Relaxed surfaces of VO2 (C2)

Miller indices refer to the conventional cell with roughly a = 12.1 Å, b = 3.7 Å, c = 6.4 Å, beta = 106.7°. A slab's termination, or an adsorbate's site, needn't be the most stable one. Unless it was free, the lattice is the bulk crystal's, which may come from another functional.

A (001) slab (32 O and 16 V atoms, net moment 16 μB), relaxed in r2SCAN:
48
Lattice="6.2716 0 0 2.1303 6.9931 0 0 0 26.8149" pbc="T T F"
O 3.327 2.82 7.193
O 4.391 6.312 7.194
V 3.622 2.728 8.725
V 4.687 6.224 8.725
O 5.605 2.124 8.752
O 6.67 5.62 8.753
V 5.383 0.28 9.199
O 3.438 0.873 9.213
V 6.449 3.777 9.2
O 4.503 4.37 9.217
O 1.992 3.223 9.457
O 3.057 6.721 9.456
O 5.34 0.293 11.047
O 6.406 3.79 11.048
O 3.878 2.649 11.309
O 4.943 6.146 11.309
V 1.927 3.244 11.431
V 2.992 6.741 11.43
O 1.745 1.389 11.557
O 2.81 4.885 11.557
V 3.631 0.814 11.753
V 4.696 4.311 11.752
O 3.863 0.744 13.373
O 1.71 3.309 13.394
O 4.927 4.24 13.372
O 2.774 6.808 13.393
V 1.941 3.239 15.014
V 3.006 6.736 15.013
O 3.827 2.665 15.209
O 4.892 6.161 15.208
V 3.645 0.81 15.336
V 4.71 4.307 15.335
O 1.693 1.404 15.458
O 2.758 4.902 15.456
O 5.439 0.264 15.719
O 6.502 3.76 15.718
O 3.58 0.829 17.31
O 4.644 4.327 17.309
O 2.135 3.181 17.549
V 5.395 0.277 17.567
V 6.46 3.773 17.566
O 3.199 6.676 17.554
V 1.95 1.326 18.041
O 6.239 1.93 18.013
V 3.015 4.822 18.041
O 7.304 5.426 18.014
O 2.246 1.239 19.572
O 3.309 4.729 19.573

A (001) slab (16 O and 8 V atoms, net moment 8 μB), relaxed in r2SCAN:
24
Lattice="3.6552 0 0 -1.8276 5.9994 0 0 0 25.3138" pbc="T T F"
O -0.015 0.932 7.371
O 1.812 3.16 7.483
O -0.015 4.738 7.493
V -0.015 2.705 7.867
V 1.812 5.215 7.86
O -0.015 2.607 9.545
O 1.812 5.3 9.497
V -0.015 2.757 11.385
O -0.015 4.788 11.383
V 1.812 5.174 11.437
O 1.812 3.093 11.737
O -0.015 0.95 11.853
O 1.812 5.05 13.461
O -0.015 2.906 13.577
V -0.015 0.826 13.877
O 1.812 1.212 13.931
V 1.812 3.242 13.929
O -0.015 0.7 15.816
O 1.812 3.392 15.769
V 1.812 3.294 17.447
V -0.015 0.784 17.454
O 1.812 1.261 17.821
O -0.015 2.84 17.831
O 1.812 5.067 17.942

A (100) slab (16 O and 8 V atoms, net moment 8 μB), relaxed in r2SCAN:
24
Lattice="3.6552 0 0 0 6.4388 0 0 0 24.6606" pbc="T T F"
O 3.64 3.722 7.315
O 3.64 0.166 7.782
V 3.64 2.197 8.031
O 1.812 1.967 8.417
V 3.64 5.184 8.634
O 1.812 4.823 9.136
O 3.64 2.791 9.799
V 1.812 2.488 10.277
O 3.64 5.617 10.548
O 1.812 1.035 11.004
V 1.812 5.537 11.087
O 1.812 3.712 11.668
O 1.812 5.73 12.993
V 1.812 3.906 13.574
O 1.812 1.968 13.657
O 3.64 3.826 14.112
V 1.812 0.516 14.384
O 3.64 0.213 14.861
O 1.812 4.619 15.525
V 3.64 4.259 16.026
O 1.812 1.037 16.244
V 3.64 0.807 16.63
O 3.64 2.838 16.878
O 3.64 5.72 17.345

A (010) slab (48 O and 24 V atoms, net moment 24 μB), relaxed in r2SCAN:
72
Lattice="6.4388 0 0 -3.0039 11.4967 0 0 0 23.698" pbc="T T F"
O 1.056 0.586 7.015
O 2.379 10.911 7.015
O 3.795 1.588 7.13
O -0.36 9.909 7.13
O -0.064 2.75 7.236
O 2.45 3.934 7.166
O 0.985 7.562 7.166
O 3.499 8.747 7.236
V 1.988 2.264 7.341
V 1.447 9.233 7.341
V 5.41 1.181 7.465
V -1.975 10.316 7.465
O 4.525 4.121 8.936
V 2.645 4.592 8.905
O 0.664 5.057 8.93
O 2.771 6.44 8.93
V 0.79 6.905 8.905
O -1.09 7.376 8.936
V -0.387 3.468 9.023
V 3.822 8.028 9.023
O 1.741 2.534 9.114
O 1.694 8.963 9.114
O 5.525 1.344 9.153
O -2.09 10.153 9.153
O 2.594 4.151 10.786
O 0.841 7.346 10.786
O -0.156 3.028 10.906
O 3.591 8.469 10.906
O 3.656 1.535 10.991
V 2.144 2.202 10.973
V 1.291 9.295 10.973
O -0.221 9.961 10.991
O 1.029 0.698 11.106
O 2.406 10.798 11.106
V 5.543 1.151 11.153
V -2.108 10.345 11.153
V 2.613 4.597 12.545
V 0.822 6.9 12.545
O 0.688 5.05 12.592
O 2.747 6.447 12.592
V -0.427 3.546 12.725
O 4.5 4.213 12.707
O -1.065 7.284 12.707
V 3.862 7.951 12.725
O 1.873 2.721 12.792
O 1.562 8.776 12.792
O 5.562 1.597 12.912
O -2.127 9.899 12.912
O 2.631 4.404 14.545
O 0.804 7.092 14.545
O -0.024 3.215 14.584
O 3.459 8.282 14.584
V 2.104 2.28 14.675
V 1.331 9.217 14.675
O 1.054 0.692 14.768
V 5.511 1.157 14.793
O 3.632 1.627 14.762
O -0.197 9.869 14.762
V -2.076 10.34 14.793
O 2.381 10.805 14.768
V 2.747 4.568 16.233
V 0.688 6.929 16.233
V -0.271 3.484 16.357
V 3.706 8.012 16.357
O 5.707 1.814 16.532
O 1.782 2.998 16.462
O 1.653 8.498 16.462
O -2.272 9.683 16.532
O 4.362 4.161 16.568
O -0.927 7.336 16.568
O 0.661 5.163 16.683
O 2.774 6.334 16.683

A (60-1) slab (48 O and 24 V atoms, net moment 24 μB), relaxed in r2SCAN:
72
Lattice="3.6552 0 0 1.8276 18.5141 0 0 0 25.3534" pbc="T T F"
O 3.64 3.125 7.01
O 1.812 13.931 7.435
O 1.812 18.018 7.433
O 3.64 6.664 7.595
V 3.64 1.572 7.661
O 3.64 11.862 7.673
O 1.812 1.133 7.811
V 3.64 5.001 7.848
V 3.64 13.922 7.814
O 3.64 15.868 7.919
V 3.64 17.54 7.987
O 1.812 4.652 8.185
O 3.64 9.329 8.996
V 3.64 11.323 9.226
V 3.64 7.704 9.306
O 3.64 1.587 9.491
O 3.64 13.366 9.548
O 3.64 5.123 9.723
O 1.812 7.208 9.659
O 1.812 11.199 9.733
O 3.64 17.871 9.77
V 1.812 1.326 10.057
V 1.812 4.739 10.115
O 1.812 3.162 10.534
O 3.64 15.52 11.238
O 3.64 7.606 11.259
V 3.64 13.877 11.349
O 3.64 11.56 11.382
O 1.812 13.48 11.648
V 3.64 17.421 11.615
V 1.812 7.458 11.725
V 1.812 11.066 11.698
O 1.812 0.849 11.824
O 1.812 5.504 11.778
O 1.812 9.432 11.897
O 1.812 17.31 12.022
O 3.64 13.75 13.332
O 1.812 3.114 13.457
O 1.812 11.697 13.53
V 1.812 5.088 13.628
O 1.812 7.042 13.575
V 1.812 1.479 13.656
V 1.812 13.639 13.739
O 3.64 17.58 13.705
O 3.64 0.985 13.971
V 1.812 17.183 14.004
O 3.64 4.939 14.095
O 1.812 15.539 14.115
O 1.812 9.383 14.82
V 1.812 7.806 15.238
V 1.812 11.22 15.297
O 1.812 1.347 15.62
O 3.64 7.423 15.63
O 1.812 13.189 15.584
O 1.812 5.337 15.695
O 1.812 17.693 15.806
O 3.64 10.959 15.862
V 3.64 4.842 16.047
V 3.64 1.222 16.128
O 3.64 3.217 16.357
O 1.812 7.894 17.168
V 1.812 13.52 17.367
O 1.812 15.191 17.435
V 3.64 7.544 17.505
O 1.812 11.413 17.543
V 1.812 17.137 17.539
O 3.64 0.684 17.68
V 3.64 10.973 17.692
O 3.64 5.882 17.758
O 3.64 13.041 17.92
O 3.64 17.128 17.918
O 3.64 9.42 18.344
